Relaxed structures from a DFT study of atomic O adsorbed on Ge(111), with one H on each top Ge atom

They can include metastable forms and reference structures, such as a clean host or a free molecule. Learned potentials proposed many of the starting structures, and made any amorphous part.

A slab (Ge54H18O), relaxed in r2SCAN+rVV10 with the first 27 atoms held:
73
Lattice="11.9997 0 0 -5.9999 10.3921 0 0 0 27" pbc="T T F"
H 0 0 5
H 4 0 5
H 8 0 5
H -2 3.464 5
H 2 3.464 5
H 6 3.464 5
H -4 6.928 5
H 0 6.928 5
H 4 6.928 5
Ge 0 0 6.541
Ge 4 0 6.541
Ge 8 0 6.541
Ge -2 3.464 6.541
Ge 2 3.464 6.541
Ge 6 3.464 6.541
Ge -4 6.928 6.541
Ge 0 6.928 6.541
Ge 4 6.928 6.541
Ge 0 2.309 7.358
Ge 4 2.309 7.358
Ge 8 2.309 7.358
Ge -2 5.773 7.358
Ge 2 5.773 7.358
Ge 6 5.773 7.358
Ge -4 9.237 7.358
Ge 0 9.237 7.358
Ge 4 9.237 7.358
Ge 0.014 2.304 9.786
Ge 3.991 2.303 9.786
Ge 8.002 2.314 9.79
Ge -1.997 5.768 9.792
Ge 2.002 5.811 9.811
Ge 6.001 5.767 9.791
Ge -3.998 9.224 9.795
Ge 0.002 9.237 9.8
Ge 4.003 9.238 9.8
Ge 2.004 1.136 10.615
Ge 6.001 1.158 10.589
Ge 10.007 1.158 10.589
Ge 0.012 4.613 10.586
Ge 3.995 4.612 10.586
Ge 8.004 4.618 10.613
Ge -1.993 8.073 10.614
Ge 6 8.073 10.613
Ge 2.004 8.131 10.697
Ge 5.971 1.172 13.015
Ge 10.037 1.169 13.015
Ge 0.002 4.554 13.01
Ge 4.007 4.556 13.01
Ge 2.005 1.107 13.056
Ge 8.005 4.605 13.052
Ge -1.986 8.053 13.053
Ge 5.996 8.051 13.052
Ge 2.005 7.838 13.177
Ge 2.005 3.421 13.817
Ge -1.979 3.451 13.806
Ge 5.988 3.454 13.805
Ge -3.994 6.915 13.835
Ge -1.979 10.362 13.839
Ge 5.991 10.36 13.838
Ge -0.057 6.8 13.851
Ge 4.068 6.802 13.85
Ge 8.003 0.483 14.116
O 2.002 9.135 14.415
H -1.956 3.442 15.347
H 5.969 3.443 15.345
H 2.008 3.452 15.358
H -0.071 6.774 15.389
H 4.086 6.774 15.388
H -3.991 6.914 15.376
H -1.964 10.377 15.38
H 5.982 10.375 15.379
H 8.003 1.105 15.526

A slab (Ge54H18O), relaxed in r2SCAN+rVV10 with the first 27 atoms held:
73
Lattice="11.9997 0 0 -5.9999 10.3921 0 0 0 27" pbc="T T F"
H 0 0 5
H 4 0 5
H 8 0 5
H -2 3.464 5
H 2 3.464 5
H 6 3.464 5
H -4 6.928 5
H 0 6.928 5
H 4 6.928 5
Ge 0 0 6.541
Ge 4 0 6.541
Ge 8 0 6.541
Ge -2 3.464 6.541
Ge 2 3.464 6.541
Ge 6 3.464 6.541
Ge -4 6.928 6.541
Ge 0 6.928 6.541
Ge 4 6.928 6.541
Ge 0 2.309 7.358
Ge 4 2.309 7.358
Ge 8 2.309 7.358
Ge -2 5.773 7.358
Ge 2 5.773 7.358
Ge 6 5.773 7.358
Ge -4 9.237 7.358
Ge 0 9.237 7.358
Ge 4 9.237 7.358
Ge 0.004 2.319 9.786
Ge 4.035 2.289 9.81
Ge 8.004 2.307 9.8
Ge -2.008 5.778 9.794
Ge 1.992 5.765 9.786
Ge 5.998 5.773 9.791
Ge -4.001 9.239 9.791
Ge 0.003 9.235 9.8
Ge 4.008 9.232 9.789
Ge 2.004 1.162 10.586
Ge 10.01 1.151 10.59
Ge -0.01 4.624 10.615
Ge 3.996 4.612 10.586
Ge 7.996 4.617 10.613
Ge -2.001 8.087 10.613
Ge 2.007 8.075 10.59
Ge 6.005 8.079 10.612
Ge 6.046 1.128 10.693
Ge 1.953 1.179 13.01
Ge 10.042 1.169 13.016
Ge 3.954 4.647 13.01
Ge 2.008 8.04 13.016
Ge -0.034 4.638 13.057
Ge 7.977 4.62 13.052
Ge -2.013 8.102 13.052
Ge 5.997 8.084 13.052
Ge 5.798 1.271 13.174
Ge 0.011 0.013 13.805
Ge 3.87 0.006 13.85
Ge 1.973 3.479 13.817
Ge 9.975 3.46 13.839
Ge 5.929 3.574 13.849
Ge -3.999 6.928 13.834
Ge 3.993 6.912 13.805
Ge -0.009 6.951 13.839
Ge 2.431 10.143 14.112
O 6.924 0.622 14.409
H 0.016 0.035 15.346
H 3.977 6.896 15.346
H 3.844 0.004 15.387
H 9.985 3.44 15.379
H 2.002 3.462 15.358
H 5.918 3.597 15.387
H -3.997 6.926 15.376
H 0.013 6.952 15.379
H 2.969 9.832 15.522

A slab (Ge54H18O), relaxed in r2SCAN+rVV10 with the first 27 atoms held:
73
Lattice="11.9997 0 0 -5.9999 10.3921 0 0 0 27" pbc="T T F"
H 0 0 5
H 4 0 5
H 8 0 5
H -2 3.464 5
H 2 3.464 5
H 6 3.464 5
H -4 6.928 5
H 0 6.928 5
H 4 6.928 5
Ge 0 0 6.541
Ge 4 0 6.541
Ge 8 0 6.541
Ge -2 3.464 6.541
Ge 2 3.464 6.541
Ge 6 3.464 6.541
Ge -4 6.928 6.541
Ge 0 6.928 6.541
Ge 4 6.928 6.541
Ge 0 2.309 7.358
Ge 4 2.309 7.358
Ge 8 2.309 7.358
Ge -2 5.773 7.358
Ge 2 5.773 7.358
Ge 6 5.773 7.358
Ge -4 9.237 7.358
Ge 0 9.237 7.358
Ge 4 9.237 7.358
Ge 0.002 2.305 9.794
Ge 4.002 2.308 9.794
Ge 8.003 2.308 9.795
Ge -1.998 5.771 9.795
Ge 2.003 5.771 9.795
Ge 6.002 5.771 9.795
Ge -4 9.237 9.793
Ge 0.002 9.236 9.794
Ge 4.005 9.236 9.793
Ge 2.004 1.152 10.613
Ge 6.004 1.153 10.609
Ge 10.003 1.152 10.613
Ge 0.004 4.614 10.609
Ge 4.004 4.616 10.613
Ge 8.004 4.616 10.614
Ge -1.997 8.081 10.608
Ge 2.005 8.081 10.607
Ge 6.004 8.079 10.612
Ge 6.005 1.152 13.048
Ge -2.004 8.081 13.05
Ge 2.016 8.081 13.049
Ge 2.003 1.152 13.053
Ge 10.007 1.152 13.054
Ge 0.005 4.591 13.05
Ge 4.004 4.615 13.054
Ge 8.006 4.615 13.054
Ge 6.005 8.077 13.052
Ge 2.011 3.456 13.843
Ge 6.006 3.46 13.834
Ge 10.002 3.457 13.844
Ge -3.997 6.923 13.838
Ge 0.008 6.904 13.802
Ge 4.01 6.923 13.838
Ge -5.993 10.385 13.835
Ge -1.994 10.389 13.83
Ge 2.007 10.389 13.83
H 2.011 3.451 15.383
H 6.009 3.455 15.375
H 10.006 3.451 15.383
H -3.998 6.924 15.379
H 4.016 6.925 15.379
H -5.991 10.384 15.377
H -1.988 10.389 15.373
H 2.005 10.388 15.373
O 0.009 6.753 15.6
H 0.044 7.611 16.035
